Relaxed point defects in LaSb2 (Cmce)

Each is one defect in a periodic cell, named by the atoms that it adds and removes. Nearby atoms may have rearranged, and its site needn't be the most stable one. Unless it was free, the lattice is the bulk crystal's, which may come from another functional.

One La vacancy (La19Sb40), relaxed in r2SCAN+rVV10:
59
Lattice="-3.1639 9.312 0 9.4916 3.104 0 22.147 3.104 -18.738" pbc="T T T"
Sb 22.055 13.294 -17.571
Sb 28.561 7.102 -17.543
Sb 25.271 10.189 -17.511
Sb 18.975 10.321 -17.508
Sb 22.175 4.095 -17.226
La 18.92 7.14 -16.7
La 25.384 7.112 -16.678
La 22.123 10.276 -16.625
La 25.282 13.345 -16.644
Sb 20.463 5.436 -14.171
Sb 23.82 5.42 -14.163
Sb 17.465 5.447 -14.062
Sb 20.629 8.528 -14.089
Sb 23.66 8.532 -14.096
Sb 17.331 8.552 -14.065
Sb 17.477 11.644 -14.093
Sb 20.497 11.641 -14.082
Sb 14.155 11.648 -14.04
Sb 23.782 11.632 -14.05
La 22.146 7.017 -11.479
La 18.981 10.154 -11.452
La 18.989 3.936 -11.448
La 15.818 7.038 -11.432
La 12.647 10.137 -11.435
Sb 15.818 3.901 -10.535
Sb 12.651 6.99 -10.548
Sb 18.988 7.008 -10.54
Sb 15.817 10.112 -10.528
Sb 18.982 13.218 -10.526
Sb 9.504 2.299 -8.226
Sb 12.668 5.4 -8.226
Sb 9.506 8.509 -8.213
Sb 15.832 8.509 -8.213
Sb 12.67 11.612 -8.219
La 9.505 5.367 -7.307
La 15.83 5.37 -7.296
La 6.34 8.476 -7.297
La 12.672 8.472 -7.3
La 9.508 11.582 -7.302
Sb 4.782 3.926 -4.664
Sb 7.881 3.944 -4.678
Sb 11.114 3.921 -4.68
Sb 14.224 3.944 -4.668
Sb 4.726 7.049 -4.667
Sb 7.944 7.01 -4.667
Sb 11.052 7.038 -4.677
Sb 4.785 10.126 -4.667
Sb 11.117 10.142 -4.668
Sb 7.891 10.155 -4.683
La 3.151 2.329 -2.054
La 9.495 8.549 -2.111
La 6.327 11.688 -2.08
La 6.324 5.442 -2.039
La 3.192 8.544 -2.035
Sb 6.315 2.373 -1.113
Sb 3.123 5.461 -1.085
Sb 0.013 8.573 -1.141
Sb 9.48 5.471 -0.952
Sb 6.404 8.595 -1.046

One Sb vacancy (La20Sb39), relaxed in r2SCAN+rVV10:
59
Lattice="-3.1639 9.312 0 9.4916 3.104 0 22.147 3.104 -18.738" pbc="T T T"
Sb 28.489 7.011 -17.586
Sb 18.97 10.126 -17.582
Sb 25.325 10.119 -17.573
Sb 22.135 13.249 -17.573
Sb 22.191 6.97 -17.501
La 19.003 7.057 -16.657
La 25.364 7.082 -16.66
La 22.144 10.154 -16.702
La 25.297 13.243 -16.672
La 22.11 3.893 -16.617
Sb 17.395 8.51 -14.06
Sb 23.676 8.472 -14.065
Sb 20.57 8.633 -14.064
Sb 23.723 11.471 -14.076
Sb 14.25 11.616 -14.057
Sb 20.601 11.637 -14.068
Sb 17.52 5.38 -14.038
Sb 20.532 5.395 -14.029
Sb 17.267 11.618 -14.037
La 15.82 7.028 -11.455
La 12.694 10.096 -11.484
La 18.964 10.162 -11.453
La 18.97 3.939 -11.394
La 22.078 7.082 -11.442
Sb 15.765 3.86 -10.606
Sb 12.649 7.016 -10.525
Sb 18.956 7.025 -10.514
Sb 15.813 10.094 -10.531
Sb 18.988 13.245 -10.546
Sb 12.658 11.602 -8.26
Sb 9.487 2.307 -8.203
Sb 12.65 5.407 -8.215
Sb 9.491 8.518 -8.236
Sb 15.817 8.501 -8.211
La 9.489 5.377 -7.305
La 15.815 5.359 -7.321
La 6.327 8.472 -7.308
La 12.652 8.48 -7.305
La 9.495 11.579 -7.312
Sb 4.756 3.917 -4.685
Sb 7.908 3.911 -4.691
Sb 11.08 3.92 -4.681
Sb 14.238 3.912 -4.691
Sb 4.746 7.016 -4.688
Sb 7.92 7.024 -4.676
Sb 11.073 7.016 -4.682
Sb 4.75 10.126 -4.684
Sb 7.916 10.12 -4.686
Sb 11.077 10.125 -4.677
La 3.169 2.276 -2.06
La 6.34 5.375 -2.06
La 3.176 8.481 -2.058
La 6.337 11.589 -2.061
La 9.508 8.47 -2.043
Sb 6.334 2.304 -1.164
Sb 6.348 8.514 -1.15
Sb 3.179 5.408 -1.147
Sb 9.499 5.401 -1.111
Sb 0.009 8.524 -1.148
